Relaxed structures from a DFT study of an O vacancy near the interface of SiO2 on Si3N4

They can include metastable forms and reference structures, such as a clean host or a free molecule. Learned potentials proposed many of the starting structures, and made any amorphous part.

A periodic cell (H11N81O74Si97, charge +1, net moment 1 μB), relaxed in r2SCAN:
263
Lattice="11.3 0 0 0 11.3 0 0.0291 0.0511 25.4063" pbc="T T T"
O 8.447 8.826 0.061
O 6.323 10.166 0.137
N 1.908 6.504 0.261
Si 6.893 8.656 0.281
Si 3.222 9.783 0.297
O 10.541 10.593 0.296
O 9.034 5.896 0.381
N 10.759 7.857 0.397
Si 9.634 2.26 0.64
O 4.987 5.908 0.675
N 4.194 8.384 0.761
O 11.098 2.945 0.861
N 1.699 9.283 0.863
Si 1.162 2.011 0.997
Si 6.154 4.804 1.033
N 3.793 11.178 1.082
N 8.313 3.115 1.254
Si 3.504 3.823 1.272
Si 5.524 10.936 1.279
Si 10.045 6.63 1.407
N 6.287 1.056 1.608
O 2.573 2.54 1.587
N 5.114 3.52 1.666
N 9.277 0.879 1.786
N 6.609 7.955 1.826
N 11.265 5.522 1.949
Si 1.585 6.146 1.916
Si 10.639 11.14 1.863
Si 7.796 1.616 2.056
N 0.696 0.893 2.178
N 2.757 4.963 2.285
N 7.113 5.298 2.39
Si 5.027 8.422 2.377
Si 1.322 9.203 2.564
Si 5.538 2.179 2.708
Si 8.058 3.916 2.772
N 10.997 9.777 2.827
N 5.208 10.061 2.781
N 9.169 7.112 2.883
Si 3.766 11.042 2.882
Si 7.407 6.927 2.95
N 1.516 7.547 3.033
H 10.279 9.072 2.959
N 7.095 2.577 3.386
Si 11.015 4.626 3.414
H 3.618 6.9 3.486
N 2.397 10.193 3.496
N 4.322 1.287 3.613
N 0.911 3.429 3.689
N 9.52 3.863 3.694
N 4.41 7.49 3.682
Si 0.728 1.699 3.804
Si 2.417 4.245 3.814
H 9.74 1.856 4.069
N 10.483 1.274 4.42
Si 9.676 6.718 4.529
N 11.185 6.001 4.6
N 6.838 7.376 4.571
N 2.444 5.671 4.693
Si 1.367 6.92 4.7
N 1.974 1.143 4.882
N 3.456 3.528 4.965
Si 3.538 1.866 5.102
N 8.453 5.548 5.088
Si 1.904 10.715 5.093
H 7.418 2.466 5.197
Si 5.255 7.208 5.16
Si 9.052 4.013 5.432
N 0.338 10.4 5.654
Si 10.293 0.303 5.763
N 9.283 7.767 5.841
N 8.081 2.706 5.942
Si 3.318 4.988 5.945
Si 7.801 6.834 5.917
N 4.879 5.662 6.01
N 1.868 7.691 6.192
N 3.086 10.137 6.222
N 8.929 10.672 6.258
H 10.896 4.966 6.352
H 5.561 10.676 6.398
N 5.077 8.273 6.55
N 10.2 4.282 6.627
N 4.182 1.532 6.675
Si 3.366 8.517 6.794
Si 9.305 9.076 6.89
Si 4.293 11.126 6.961
N 10.751 0.848 7.291
N 2.283 5.158 7.35
Si 5.801 5.261 7.43
N 7.016 6.543 7.39
Si 0.367 10.63 7.367
Si 7.482 2.479 7.539
N 6.075 3.534 7.637
Si 1.831 6.785 7.731
N 7.707 9.151 7.736
Si 7.992 10.889 7.741
N 6.807 0.86 7.908
Si 6.341 8.127 7.858
N 10.77 9.278 7.942
N 1.641 0.194 8.14
Si 4.688 2.543 8.089
Si 10.268 3.782 8.228
N 0.602 3.148 8.258
N 3.173 7.676 8.317
Si 0.541 1.484 8.402
N 8.941 2.703 8.492
Si 1.971 4.055 8.624
N 4.225 10.832 8.687
N 4.907 5.534 8.846
N 3.281 3.083 8.883
N 0.585 6.942 8.93
Si 5.674 0.357 9.236
N 8.888 11.157 9.182
Si 0.239 8.596 9.302
Si 4.301 7.005 9.45
Si 2.602 10.954 9.435
N 5.623 8.135 9.466
Si 9.407 1.458 9.59
N 10.228 4.847 9.57
H 5.277 4.97 9.604
N 5.11 1.848 9.707
N 1.696 9.534 9.871
N 11.092 1.265 9.963
H 9.374 4.823 10.109
N 1.719 4.827 10.156
Si 0.249 5.729 10.196
N 6.474 10.629 10.297
Si 3.58 2.288 10.422
N 2.421 0.984 10.667
Si 8.06 11.161 10.675
N 10.896 8.67 10.894
Si 5.869 9.121 10.854
N 8.432 1.566 10.979
N 3.874 6.484 11.049
H 8.787 7.029 11.036
Si 0.647 0.857 11.371
Si 2.931 5.012 11.355
Si 1.169 9.201 11.471
N 3.687 3.473 11.718
N 11.161 6.235 11.831
Si 9.96 7.521 11.771
O 7.045 8.718 11.938
N 4.469 9.157 11.928
N 8.703 10.742 12.237
Si 3.764 7.623 12.344
N 0.936 10.673 12.271
N 2.03 8 12.41
Si 9.071 1.161 12.494
N 10.771 1.594 12.59
O 2.227 5.399 12.782
Si 1.141 6.595 12.933
O 5.617 4.72 13.04
Si 7.436 9.92 13.009
N 6.083 11.046 13.043
Si 4.519 3.521 13.28
N 9.589 8.12 13.337
Si 4.6 10.235 13.328
O 3.243 11.108 13.536
O 5.381 2.212 13.609
H 10.173 8.925 13.552
O 8.032 1.629 13.678
N 4.628 7.044 13.812
Si 1.674 10.744 13.801
Si 6.5 1.132 13.965
Si 5.966 5.941 14.041
O 7.426 6.709 14.021
Si 0.1 1.897 14.125
O 1.182 3.088 14.165
O 0.806 6.855 14.512
O 0.895 0.571 14.625
O 3.583 3.738 14.633
Si 8.401 7.923 14.561
O 1.449 9.419 14.671
N 7.562 9.429 14.66
N 4.833 9.55 14.921
O 10.251 2.217 15.198
Si 4.473 7.933 15.294
Si 2.216 3.3 15.409
Si 1.475 8.013 15.449
O 6.392 0.524 15.484
O 6.075 5.18 15.495
Si 6.283 10.184 15.635
O 2.993 7.655 15.86
O 9.12 7.793 16.005
O 2.377 1.882 16.237
O 1.486 4.376 16.439
O 5.542 7.431 16.44
Si 10.216 1.998 16.791
O 10.442 5.787 16.879
Si 6.257 6.021 16.869
O 0.745 8.231 16.87
O 8.72 1.551 17.138
O 0.033 0.934 17.247
O 6.176 9.952 17.249
Si 1.639 0.884 17.332
Si 9.273 6.825 17.286
Si 0.182 4.668 17.402
O 7.779 6.179 17.412
O 1.948 10.564 17.426
O 10.579 3.349 17.575
O 5.465 5.244 18.039
Si 1.185 9.259 18.052
O 4.617 2.742 18.161
Si 7.93 1.802 18.511
O 7.229 3.268 18.528
Si 5.81 10.768 18.599
O 4.34 0.136 18.723
O 6.791 0.718 18.712
O 2.203 1.543 18.713
O 9.67 7.551 18.708
O 11.093 9.748 18.727
Si 5.703 3.817 18.775
O 0.618 5.115 18.886
Si 3.787 1.634 19.02
O 2.071 8.388 19.148
Si 9.983 8.91 19.556
O 8.995 1.543 19.696
O 8.568 9.653 19.784
O 6.011 9.837 19.925
O 3.935 2.172 20.547
Si 0.71 5.054 20.487
Si 2.3 7.632 20.566
O 1.947 4.039 20.772
O 3.632 6.685 20.791
Si 7.348 9.893 20.835
O 1.1 6.585 20.935
O 10.637 8.869 21.066
Si 8.867 1.06 21.23
O 10.649 4.542 21.254
Si 3.189 3.269 21.45
O 7.57 0.086 21.48
O 10.122 0.143 21.65
O 2.648 8.783 21.656
O 8.873 2.483 22.015
O 4.207 4.423 22.025
Si 4.377 6.011 22.039
O 7.3 8.747 21.994
O 5.878 6.513 22.102
Si 10.74 10.063 22.187
Si 10.022 3.56 22.421
O 0.961 10.495 22.58
O 2.642 2.429 22.699
O 11.255 2.642 22.917
Si 6.926 7.465 22.905
Si 2.081 9.425 23.004
O 8.204 6.566 23.31
O 10.011 9.456 23.495
Si 1.385 2.866 23.586
O 9.383 4.357 23.684
O 1.438 4.57 23.682
O 3.74 6.433 23.711
O 1.291 8.221 23.768
O 3.211 9.935 24.055
Si 8.391 5.388 24.433
N 6.153 7.836 24.385
Si 2.505 5.443 24.522
H 9.519 1.822 24.678
O 1.508 1.847 24.836
O 6.95 4.808 24.965
O 3.387 4.24 25.116
Si 4.761 7.212 25.108
Si 9.971 9.271 25.095
Si 1.106 8.021 25.354

A periodic cell (H11N81O74Si97, charge +1, net moment 1 μB), relaxed in r2SCAN:
263
Lattice="11.3 0 0 0 11.3 0 0.0291 0.0511 25.4063" pbc="T T T"
O 6.3 10.13 0.112
Si 6.867 8.611 0.216
N 1.812 6.482 0.335
Si 3.226 9.733 0.302
O 10.504 10.582 0.309
O 9.01 5.911 0.359
N 10.726 7.864 0.417
Si 9.644 2.252 0.671
O 5.006 5.905 0.744
N 4.199 8.353 0.778
O 11.104 2.94 0.896
N 1.687 9.272 0.869
Si 1.174 2.011 1.039
Si 6.145 4.789 1.059
N 3.79 11.146 1.08
N 8.316 3.102 1.273
Si 3.49 3.827 1.318
Si 5.523 10.906 1.27
Si 10.021 6.618 1.411
N 6.283 1.032 1.603
O 2.573 2.533 1.664
N 5.103 3.505 1.697
N 9.276 0.871 1.807
N 6.631 7.947 1.798
Si 10.631 11.125 1.874
N 11.218 5.504 1.989
Si 1.539 6.132 1.961
Si 7.788 1.597 2.062
N 0.69 0.879 2.197
N 2.732 4.963 2.328
N 7.119 5.28 2.41
Si 5.037 8.401 2.356
Si 1.316 9.192 2.573
Si 5.53 2.152 2.712
Si 8.049 3.893 2.792
N 10.993 9.77 2.843
N 5.217 10.04 2.781
Si 7.401 6.921 2.942
N 9.157 7.109 2.893
Si 3.772 11.014 2.882
H 10.279 9.058 2.958
N 1.485 7.54 3.069
N 7.087 2.547 3.396
Si 10.989 4.613 3.449
H 3.629 6.872 3.458
N 2.397 10.178 3.507
N 4.322 1.26 3.627
N 0.889 3.42 3.727
N 9.5 3.842 3.728
N 4.411 7.472 3.671
Si 0.718 1.689 3.821
Si 2.394 4.237 3.845
H 9.734 1.861 4.088
N 10.472 1.267 4.434
Si 9.662 6.715 4.536
N 11.167 5.992 4.633
N 6.828 7.375 4.571
N 2.421 5.662 4.729
Si 1.349 6.915 4.724
N 1.968 1.134 4.895
N 3.444 3.517 4.987
Si 3.534 1.854 5.105
N 8.441 5.546 5.106
Si 1.899 10.707 5.096
H 7.412 2.45 5.206
Si 5.244 7.201 5.152
Si 9.032 4.011 5.452
N 0.332 10.398 5.667
Si 10.285 0.299 5.774
N 9.268 7.77 5.848
Si 7.786 6.836 5.92
N 8.066 2.699 5.958
Si 3.311 4.979 5.962
N 4.87 5.659 6.021
N 1.854 7.691 6.214
N 3.075 10.134 6.239
N 8.921 10.672 6.272
H 10.863 4.982 6.367
H 5.555 10.666 6.421
N 10.18 4.287 6.649
N 5.065 8.266 6.554
N 4.176 1.526 6.688
Si 3.355 8.514 6.801
Si 9.295 9.074 6.898
Si 4.284 11.122 6.974
N 10.742 0.846 7.306
N 2.281 5.16 7.375
Si 5.793 5.264 7.438
N 7.006 6.546 7.399
Si 0.362 10.63 7.376
Si 7.469 2.48 7.551
N 6.064 3.535 7.654
Si 1.826 6.785 7.746
Si 7.984 10.889 7.75
N 7.697 9.153 7.751
N 6.798 0.86 7.925
Si 6.33 8.127 7.858
N 10.763 9.279 7.955
Si 4.677 2.541 8.095
N 1.632 0.197 8.157
Si 10.255 3.786 8.243
N 0.59 3.15 8.276
N 3.164 7.682 8.333
Si 0.531 1.485 8.411
N 8.928 2.706 8.506
Si 1.96 4.055 8.637
N 4.217 10.834 8.704
N 3.269 3.08 8.893
N 4.902 5.536 8.86
N 0.582 6.944 8.952
Si 5.665 0.361 9.246
N 8.882 11.158 9.193
Si 0.233 8.599 9.312
Si 2.595 10.957 9.446
Si 4.295 7.009 9.454
N 5.615 8.139 9.475
Si 9.4 1.461 9.595
N 10.22 4.846 9.592
H 5.279 4.975 9.617
N 5.102 1.851 9.722
N 1.688 9.54 9.889
N 11.085 1.269 9.978
H 9.363 4.83 10.126
N 1.709 4.823 10.175
Si 0.242 5.729 10.21
N 6.467 10.636 10.313
Si 3.571 2.289 10.428
N 2.414 0.987 10.686
Si 8.055 11.167 10.68
N 10.887 8.678 10.906
Si 5.86 9.129 10.856
N 8.426 1.571 10.987
H 8.782 7.03 11.046
N 3.863 6.495 11.059
Si 0.644 0.866 11.381
Si 2.923 5.02 11.364
Si 1.156 9.213 11.483
N 3.676 3.478 11.726
N 11.157 6.24 11.848
Si 9.957 7.524 11.775
N 4.459 9.175 11.937
O 7.029 8.725 11.953
N 8.698 10.749 12.245
Si 3.748 7.642 12.342
N 0.924 10.682 12.293
N 2.02 8.014 12.427
Si 9.068 1.168 12.496
N 10.765 1.603 12.61
O 2.226 5.411 12.797
Si 1.137 6.605 12.945
O 5.604 4.734 13.032
Si 7.427 9.934 13.008
N 6.077 11.064 13.053
Si 4.511 3.528 13.275
N 9.588 8.129 13.34
Si 4.592 10.257 13.331
H 10.153 8.952 13.535
O 5.387 2.233 13.622
O 3.236 11.129 13.553
O 8.034 1.642 13.685
N 4.625 7.067 13.814
Si 1.667 10.761 13.817
Si 6.503 1.148 13.968
Si 5.953 5.96 14.019
O 7.419 6.718 14.03
Si 0.079 1.909 14.147
O 1.144 3.118 14.202
O 0.816 6.869 14.53
O 0.892 0.591 14.649
O 3.579 3.733 14.635
Si 8.398 7.94 14.553
O 1.457 9.439 14.697
N 7.561 9.444 14.661
N 4.833 9.578 14.933
O 10.224 2.221 15.225
Si 4.477 7.962 15.288
Si 2.207 3.328 15.416
O 6.403 0.546 15.492
O 6.054 5.192 15.48
Si 1.486 8.027 15.463
Si 6.293 10.205 15.636
O 3.008 7.673 15.877
O 9.11 7.802 16.001
O 2.338 1.92 16.273
O 1.545 4.443 16.447
O 5.574 7.471 16.426
Si 10.198 2.069 16.823
Si 6.292 6.066 16.812
O 10.476 5.802 16.857
O 0.754 8.23 16.887
O 8.659 1.808 17.206
Si 1.586 0.903 17.345
O 11.272 0.953 17.28
Si 9.295 6.821 17.262
O 6.223 9.98 17.258
Si 0.242 4.72 17.41
O 7.805 6.14 17.377
O 1.901 10.589 17.437
O 10.669 3.389 17.593
O 5.481 5.304 18.005
Si 1.156 9.276 18.07
O 4.554 2.872 18.373
O 4.358 0.175 18.628
Si 7.93 1.87 18.629
Si 5.838 10.807 18.593
O 6.779 0.793 18.712
O 2.179 1.543 18.729
O 9.653 7.522 18.693
O 11.046 9.743 18.719
Si 5.685 3.931 18.781
O 7.17 3.329 18.866
O 0.656 5.17 18.897
Si 3.748 1.601 19.071
O 2.043 8.446 19.185
Si 9.957 8.877 19.548
O 9.037 1.518 19.73
O 8.54 9.62 19.767
O 6.013 9.916 19.943
O 3.797 6.615 20.183
Si 0.771 5.002 20.497
Si 2.447 7.543 20.475
O 3.899 1.994 20.629
O 1.931 3.878 20.709
Si 7.359 9.885 20.858
Si 4.818 5.712 21.014
O 1.316 6.475 20.962
O 10.606 8.767 21.042
Si 8.976 1.008 21.271
O 10.696 4.538 21.266
Si 3.183 3.186 21.444
O 7.662 0.056 21.517
O 10.245 0.077 21.607
O 4.275 4.39 21.725
O 2.891 8.496 21.708
O 5.918 6.495 21.831
O 8.985 2.431 22.047
O 7.272 8.72 21.984
Si 10.842 9.97 22.137
O 1.121 10.283 22.36
Si 10.094 3.555 22.459
O 2.749 2.523 22.816
O 0.05 2.671 22.944
Si 6.861 7.403 22.85
Si 2.192 9.234 22.968
O 8.123 6.472 23.247
O 10.131 9.458 23.484
Si 1.453 2.952 23.667
O 9.398 4.345 23.692
O 1.468 4.637 23.695
O 1.29 8.155 23.78
O 3.689 6.51 23.948
O 3.233 9.849 24.051
N 6.109 7.767 24.338
Si 8.364 5.358 24.431
Si 2.533 5.509 24.575
H 9.541 1.822 24.703
O 1.544 1.884 24.88
O 6.942 4.761 24.985
Si 4.705 7.152 25.099
Si 9.96 9.262 25.079
O 3.332 4.229 25.172
O 8.437 8.861 25.306
Si 1.081 8 25.377

A periodic cell (H11N81O74Si97), relaxed in r2SCAN:
263
Lattice="11.3 0 0 0 11.3 0 0.0291 0.0511 25.4063" pbc="T T T"
O 6.288 10.114 0.092
Si 6.853 8.588 0.172
N 1.794 6.467 0.326
Si 3.215 9.72 0.282
O 10.488 10.57 0.315
O 8.998 5.898 0.35
N 10.716 7.858 0.407
Si 9.638 2.245 0.678
O 4.992 5.898 0.742
N 4.19 8.342 0.763
O 11.09 2.941 0.934
N 1.678 9.259 0.862
Si 6.131 4.784 1.049
Si 1.157 2.004 1.052
N 3.782 11.131 1.069
N 8.303 3.087 1.273
Si 3.479 3.818 1.309
Si 5.517 10.889 1.252
Si 10.011 6.609 1.392
N 6.275 1.016 1.597
O 2.561 2.526 1.667
N 5.092 3.495 1.694
N 9.269 0.862 1.819
N 6.626 7.934 1.772
Si 1.529 6.123 1.948
Si 10.621 11.112 1.874
N 11.207 5.499 1.984
Si 7.779 1.583 2.06
N 0.679 0.868 2.208
N 2.722 4.955 2.323
Si 5.032 8.386 2.33
N 7.107 5.27 2.406
Si 1.31 9.181 2.561
Si 5.521 2.14 2.701
Si 8.035 3.883 2.785
N 10.987 9.757 2.845
N 5.213 10.024 2.767
Si 7.393 6.916 2.92
N 9.15 7.101 2.88
H 10.276 9.038 2.935
Si 3.768 10.998 2.867
N 1.48 7.531 3.061
N 7.075 2.535 3.394
Si 10.98 4.605 3.438
H 3.631 6.855 3.44
N 2.392 10.168 3.5
N 4.315 1.245 3.618
N 0.88 3.415 3.728
N 9.49 3.836 3.722
N 4.408 7.461 3.654
Si 0.71 1.684 3.821
Si 2.386 4.231 3.837
H 9.724 1.85 4.083
N 10.467 1.271 4.443
Si 9.657 6.712 4.52
N 11.161 5.987 4.626
N 6.826 7.371 4.555
N 2.416 5.654 4.724
Si 1.344 6.908 4.712
N 1.963 1.129 4.893
N 3.44 3.51 4.977
Si 3.531 1.846 5.093
N 8.44 5.544 5.102
Si 5.242 7.196 5.134
Si 1.897 10.702 5.086
H 7.413 2.446 5.199
Si 9.031 4.009 5.445
N 0.331 10.397 5.665
Si 10.285 0.298 5.776
N 9.265 7.772 5.834
Si 7.783 6.837 5.905
N 8.066 2.697 5.952
Si 3.31 4.973 5.952
N 4.87 5.653 6.009
N 1.852 7.687 6.203
N 3.075 10.131 6.23
N 8.922 10.671 6.27
H 10.858 4.982 6.358
H 5.555 10.662 6.414
N 5.065 8.261 6.538
N 10.178 4.285 6.643
N 4.179 1.522 6.676
Si 3.355 8.509 6.787
Si 9.297 9.071 6.889
Si 4.284 11.118 6.965
N 10.743 0.842 7.309
N 2.282 5.157 7.367
Si 5.794 5.261 7.424
N 7.006 6.544 7.386
Si 0.365 10.627 7.373
Si 7.472 2.477 7.545
N 6.066 3.533 7.644
Si 1.827 6.782 7.736
N 7.699 9.15 7.743
Si 7.987 10.885 7.748
Si 6.329 8.125 7.846
N 6.802 0.858 7.916
N 10.765 9.275 7.949
Si 4.678 2.538 8.083
N 1.636 0.195 8.15
Si 10.257 3.784 8.238
N 0.591 3.146 8.27
N 3.167 7.68 8.319
Si 0.535 1.482 8.413
N 8.931 2.704 8.502
Si 1.961 4.053 8.63
N 4.221 10.832 8.695
N 4.905 5.535 8.845
N 3.27 3.076 8.88
N 0.586 6.942 8.944
Si 5.669 0.36 9.236
N 8.886 11.158 9.189
Si 0.24 8.597 9.306
Si 4.297 7.008 9.442
Si 2.6 10.956 9.441
N 5.618 8.139 9.461
Si 9.408 1.458 9.592
N 10.225 4.845 9.587
H 5.277 4.973 9.603
N 5.104 1.85 9.709
N 1.695 9.538 9.878
N 11.091 1.266 9.98
H 9.366 4.834 10.119
N 1.712 4.82 10.166
Si 0.248 5.729 10.207
N 6.474 10.636 10.297
Si 3.574 2.288 10.419
N 2.419 0.985 10.676
Si 8.059 11.169 10.679
Si 5.868 9.13 10.845
N 10.898 8.679 10.897
N 8.438 1.572 10.985
N 3.864 6.493 11.04
H 8.796 7.031 11.039
Si 0.649 0.864 11.389
Si 2.928 5.018 11.355
Si 1.168 9.211 11.477
N 3.675 3.473 11.711
N 11.168 6.243 11.845
Si 9.969 7.529 11.771
O 7.042 8.729 11.934
N 4.467 9.178 11.916
N 8.709 10.748 12.238
Si 3.762 7.641 12.326
N 0.942 10.677 12.291
N 2.033 8.011 12.409
Si 9.082 1.167 12.496
N 10.778 1.602 12.618
O 2.233 5.408 12.787
Si 1.151 6.609 12.945
O 5.601 4.736 12.973
Si 7.439 9.93 13.005
N 6.093 11.063 13.033
Si 4.522 3.526 13.26
N 9.601 8.142 13.328
Si 4.608 10.255 13.318
H 10.173 8.957 13.532
O 3.259 11.14 13.529
O 5.407 2.233 13.586
O 8.045 1.643 13.676
N 4.648 7.063 13.774
Si 1.696 10.759 13.816
Si 6.514 1.146 13.955
Si 5.981 5.954 13.97
O 7.445 6.723 13.967
Si 0.086 1.898 14.171
O 1.137 3.119 14.237
O 0.843 6.883 14.527
Si 8.41 7.935 14.542
O 0.91 0.579 14.642
O 3.587 3.709 14.614
O 1.522 9.433 14.694
N 7.571 9.439 14.655
N 4.848 9.568 14.908
O 10.221 2.171 15.243
Si 4.522 7.941 15.263
Si 2.228 3.319 15.436
O 6.1 5.16 15.398
O 6.41 0.542 15.471
Si 1.535 8.025 15.473
Si 6.295 10.203 15.636
O 3.057 7.645 15.861
O 9.145 7.788 15.974
O 2.334 1.908 16.285
O 5.659 7.442 16.342
O 1.614 4.466 16.454
O 10.548 5.811 16.842
Si 6.33 6.003 16.759
Si 10.208 2.078 16.854
O 0.811 8.236 16.895
O 8.659 1.936 17.246
Si 9.327 6.792 17.231
O 11.276 0.949 17.312
O 7.862 6.076 17.291
O 6.19 9.998 17.25
Si 1.597 0.913 17.402
Si 0.308 4.734 17.419
O 1.913 10.595 17.501
O 10.754 3.394 17.573
O 5.51 5.289 17.917
Si 1.195 9.253 18.115
O 4.566 2.981 18.497
O 4.372 0.261 18.62
Si 5.834 10.865 18.581
O 6.817 0.812 18.669
Si 7.895 1.973 18.665
O 9.651 7.495 18.669
O 11.064 9.699 18.737
O 2.197 1.593 18.753
O 0.686 5.17 18.917
O 7.132 3.383 18.992
Si 5.651 4.112 19.015
Si 3.776 1.691 19.109
O 2.074 8.399 19.211
Si 9.947 8.843 19.539
O 9.023 1.538 19.733
O 8.526 9.582 19.743
O 6.001 9.951 19.918
O 3.833 6.533 20.179
Si 0.787 4.977 20.521
Si 2.525 7.459 20.484
O 3.886 1.976 20.696
O 1.89 3.811 20.751
Si 7.341 9.857 20.832
Si 4.915 5.497 20.87
O 1.342 6.441 20.992
O 10.568 8.731 21.046
Si 8.969 0.99 21.256
O 10.685 4.525 21.271
Si 3.178 3.181 21.507
O 7.673 11.317 21.51
O 10.249 0.061 21.579
O 2.926 8.453 21.713
O 4.17 4.418 21.849
O 5.915 6.39 21.8
O 7.222 8.678 21.942
O 8.966 2.4 22.064
Si 10.837 9.951 22.111
O 1.122 10.241 22.32
Si 10.071 3.537 22.451
Si 6.805 7.335 22.783
O 2.712 2.469 22.853
Si 2.196 9.2 22.937
O 11.312 2.645 22.96
O 8.107 6.468 23.243
O 10.135 9.468 23.479
Si 1.417 2.919 23.674
O 9.377 4.328 23.69
O 1.43 4.604 23.724
O 1.28 8.143 23.77
O 3.66 6.506 23.954
O 3.215 9.836 24.039
N 6.091 7.741 24.306
Si 8.347 5.353 24.412
Si 2.518 5.489 24.559
H 9.553 1.808 24.713
O 1.493 1.855 24.898
O 6.933 4.749 24.986
Si 4.692 7.136 25.077
Si 9.949 9.255 25.064
O 3.326 4.218 25.168
O 8.428 8.854 25.291
Si 1.072 7.986 25.362
